Relaxed crystal structures

AgCd2GaTe4 (I-42m), relaxed in r2SCAN:
{"group": "I-42m", "cell": {"a": 6.466, "c": 12.596}, "sites": [["Ag", "2a", 0, 0, 0], ["Ga", "2b", 0, 0, 0.5], ["Cd", "4d", 0, 0.5, 0.25], ["Te", "8i", 0.2609, 0.2609, 0.1178]]}

Cd2Al2Te5 (C2), relaxed in r2SCAN:
{"group": "I2", "cell": {"a": 10.031, "b": 6.282, "c": 9.589, "beta": 92.5}, "sites": [["Cd", "4c", 0.3968, 0, 0.2086], ["Al", "4c", 0.7972, 0.0329, 0.395], ["Te", "2b", 0.5, 0.2944, 0], ["Te", "4c", 0.8866, 0.2498, 0.1835], ["Te", "4c", 0.3127, 0.2709, 0.4218]]}

Cd2Al2Te5 (Imm2), relaxed in r2SCAN:
{"group": "Imm2", "cell": {"a": 4.323, "b": 21.82, "c": 6.497}, "sites": [["Cd", "4d", 0, 0.1941, 0.994], ["Al", "4d", 0, 0.5903, 0.0002], ["Te", "2b", 0, 0.5, 0.7475], ["Te", "4d", 0, 0.0903, 0.7439], ["Te", "4d", 0, 0.693, 0.7752]]}

Cd2Al2Te5 (P1), relaxed in r2SCAN:
{"group": "P1", "cell": {"a": 7.55, "b": 7.665, "c": 6.216, "alpha": 66.1, "beta": 65.55, "gamma": 79.52}, "sites": [["Cd", "1a", 0.6, 0.2, 0.6], ["Cd", "1a", 0.1785, 0.4131, 0.2422], ["Al", "1a", 0.3902, 0.8195, 0.422], ["Al", "1a", 0.8005, 0.6208, 0.8358], ["Te", "1a", 0.5087, 0.5277, 0.7594], ["Te", "1a", 0.0831, 0.7404, 0.379], ["Te", "1a", 0.9053, 0.3029, 0.1232], ["Te", "1a", 0.7031, 0.9059, 0.9974], ["Te", "1a", 0.2645, 0.0863, 0.6094]]}

Cd3Zn2Al2Te8 (F222), relaxed in r2SCAN:
{"group": "F222", "cell": {"a": 12.239, "b": 12.411, "c": 12.733}, "sites": [["Cd", "4b", 0, 0, 0.5], ["Cd", "8h", 0.25, 0.25, 0.0158], ["Zn", "8i", 0.25, 0.015, 0.25], ["Al", "8j", 0.0085, 0.25, 0.25], ["Te", "16k", 0.11, 0.1142, 0.1263], ["Te", "16k", 0.6279, 0.6272, 0.6352]]}
